Relaxed point defects in Zr2AlN (P63/mmc)

Each is one defect in a periodic cell, named by the atoms that it adds and removes. Nearby atoms may have rearranged, and its site needn't be the most stable one. Unless it was free, the lattice is the bulk crystal's, which may come from another functional.

One interstitial H atom (Al14HN14Zr28), relaxed in r2SCAN with the lattice free:
57
Lattice="6.4849 5.6161 0 1.6212 -8.4241 0 0 0 -14.4011" pbc="T T T"
N 1.624 -2.816 -14.387
N 4.865 -2.81 -14.387
N 3.239 -0.006 -14.387
N 4.864 2.803 -14.383
Zr 1.622 -4.695 -13.135
Zr 4.862 -4.685 -13.113
Zr 3.243 -1.877 -13.103
Zr 6.494 -1.872 -13.135
Zr 1.613 0.936 -13.135
Zr 4.865 0.929 -13.113
Zr 6.486 3.741 -13.113
Al 1.622 -6.557 -10.798
Al 3.223 -3.774 -10.798
Al 6.491 -3.732 -10.798
Al 1.61 -0.912 -10.798
Al 4.895 -0.945 -10.798
Al 3.225 1.863 -10.798
Al 6.498 1.854 -10.798
Zr 1.622 -4.695 -8.46
Zr 4.862 -4.685 -8.482
Zr 3.243 -1.877 -8.492
Zr 6.494 -1.872 -8.46
Zr 1.613 0.936 -8.46
Zr 4.865 0.929 -8.482
Zr 6.486 3.741 -8.482
N 1.621 -8.414 -7.182
N 3.229 -5.629 -7.182
N 1.624 -2.816 -7.209
N 4.865 -2.81 -7.209
N 3.239 -0.006 -7.209
N 6.499 -0.013 -7.182
N 4.864 2.803 -7.212
Zr 6.48 -3.752 -5.927
Zr 3.251 -3.744 -5.922
Zr 1.622 -0.95 -5.922
Zr 4.856 -0.936 -5.922
Zr 3.248 1.864 -5.927
Zr 6.485 1.873 -5.927
Zr 1.622 -6.557 -5.812
H 1.622 -6.557 -3.597
Al 4.847 -4.729 -3.597
Al 1.624 -4.42 -3.597
Al 6.255 -2.008 -3.597
Al 3.243 -1.877 -3.597
Al 1.85 0.797 -3.597
Al 4.911 0.938 -3.597
Al 6.456 3.776 -3.597
Zr 1.622 -6.557 -1.382
Zr 6.48 -3.752 -1.267
Zr 3.251 -3.744 -1.272
Zr 1.622 -0.95 -1.272
Zr 4.856 -0.936 -1.272
Zr 3.248 1.864 -1.267
Zr 6.485 1.873 -1.267
N 1.621 -8.414 -0.013
N 3.229 -5.629 -0.013
N 6.499 -0.013 -0.013

One Zr vacancy (Al18N18Zr35), relaxed in r2SCAN:
71
Lattice="-9.7328 0 0 4.8664 -8.4289 0 0 0 14.3984" pbc="T T T"
Zr -3.246 -7.491 1.268
Zr 0 -7.495 1.281
Zr 3.246 -7.491 1.268
Zr -4.866 -4.685 1.268
Zr -1.626 -4.685 1.273
Zr 1.626 -4.685 1.273
Zr -6.486 -1.872 1.281
Zr -3.246 -1.872 1.281
Zr 0 -1.868 1.273
Al -4.866 -6.556 3.612
Al -1.649 -6.569 3.601
Al 1.649 -6.569 3.601
Al -6.464 -3.763 3.601
Al -3.269 -3.763 3.601
Al 0 -3.746 3.554
Al -8.113 -0.907 3.601
Al -4.866 -0.937 3.595
Al -1.62 -0.907 3.601
Zr 0 -7.489 5.918
Zr -1.595 -4.667 5.879
Zr 1.595 -4.667 5.879
Zr -6.492 -1.875 5.918
Zr -3.241 -1.875 5.918
Zr 0 -1.905 5.879
Zr -3.281 -7.471 5.974
Zr 3.281 -7.471 5.974
Zr -4.866 -4.725 5.974
N -1.637 -8.42 7.206
N 1.637 -8.42 7.206
N -3.171 -5.577 7.154
N 0 -5.626 7.191
N 3.171 -5.577 7.154
N -8.105 -2.806 7.191
N -4.866 -2.827 7.206
N -1.628 -2.806 7.191
N 0 -0.084 7.154
Zr -1.659 -6.539 8.442
Zr 1.659 -6.539 8.442
Zr -6.485 -3.787 8.442
Zr -3.248 -3.787 8.442
Zr -8.144 -0.913 8.442
Zr -4.866 -0.937 8.449
Zr -1.589 -0.913 8.442
Zr 0 -3.746 8.456
Al -3.215 -7.509 10.78
Al 0 -7.495 10.786
Al 3.215 -7.509 10.78
Al -1.626 -4.685 10.784
Al 1.626 -4.685 10.784
Al -4.866 -4.649 10.78
Al -6.486 -1.872 10.786
Al -3.247 -1.872 10.786
Al 0 -1.869 10.784
Zr -4.866 -6.556 13.129
Zr -1.623 -6.558 13.117
Zr 1.623 -6.558 13.117
Zr -6.487 -3.746 13.117
Zr -3.246 -3.746 13.117
Zr 0 -3.746 13.107
Zr -8.109 -0.935 13.117
Zr -4.866 -0.937 13.094
Zr -1.623 -0.935 13.117
N -3.24 -5.617 14.385
N 0 -5.617 14.391
N 3.24 -5.617 14.385
N -4.866 -2.804 14.395
N -1.62 -2.811 14.391
N 1.62 -2.811 14.391
N -6.484 -0.003 14.395
N -3.249 -0.003 14.395
N 0 -0.005 14.385

One N vacancy (Al18N17Zr36), relaxed in r2SCAN:
71
Lattice="-9.7328 0 0 4.8664 -8.4289 0 0 0 14.3984" pbc="T T T"
N -3.238 -5.608 0
N 3.238 -5.608 0
N -4.866 -2.81 0.008
N -1.628 -2.82 0
N 1.628 -2.82 0
N -6.476 0 0
N -3.257 0 0
Zr -3.208 -7.472 1.299
Zr 0 -7.491 1.279
Zr 3.208 -7.472 1.299
Zr -4.866 -4.701 1.262
Zr -1.621 -4.683 1.279
Zr 1.621 -4.683 1.279
Zr -6.505 -1.864 1.262
Zr -3.228 -1.864 1.262
Zr 0 -1.915 1.299
Al -4.866 -6.556 3.609
Al -1.654 -6.574 3.6
Al 1.654 -6.574 3.6
Al -6.479 -3.741 3.597
Al -3.253 -3.741 3.597
Al 0 -3.709 3.6
Al -8.111 -0.936 3.609
Al -4.866 -0.947 3.597
Al -1.622 -0.936 3.609
Zr -3.245 -7.493 5.919
Zr 0 -7.494 5.913
Zr 3.245 -7.493 5.919
Zr -4.866 -4.679 5.93
Zr -1.624 -4.682 5.913
Zr 1.624 -4.682 5.913
Zr -6.486 -1.875 5.93
Zr -3.247 -1.875 5.93
Zr 0 -1.872 5.919
N -3.243 -5.617 7.199
N 0 -5.619 7.187
N 3.243 -5.617 7.199
N -4.866 -2.81 7.212
N -1.624 -2.812 7.199
N 1.624 -2.812 7.199
N -6.485 0 7.199
N -3.247 0 7.199
N 0 0 7.199
Zr -4.866 -6.557 8.479
Zr -1.619 -6.554 8.468
Zr 1.619 -6.554 8.468
Zr -6.49 -3.747 8.485
Zr -3.243 -3.747 8.485
Zr 0 -3.749 8.468
Zr -8.111 -0.936 8.479
Zr -4.866 -0.935 8.485
Zr -1.621 -0.936 8.479
Al -3.244 -7.492 10.789
Al 0 -7.482 10.802
Al 3.244 -7.492 10.789
Al -4.866 -4.72 10.798
Al -1.613 -4.688 10.802
Al 1.613 -4.688 10.802
Al -6.521 -1.855 10.798
Al -3.212 -1.855 10.798
Al 0 -1.873 10.789
Zr -1.638 -6.565 13.137
Zr 1.638 -6.565 13.137
Zr -4.866 -6.514 13.1
Zr -6.488 -3.746 13.119
Zr -3.245 -3.746 13.119
Zr 0 -3.728 13.137
Zr -8.075 -0.957 13.1
Zr -1.658 -0.957 13.1
Zr -4.866 -0.937 13.119
N 0 -5.619 14.39
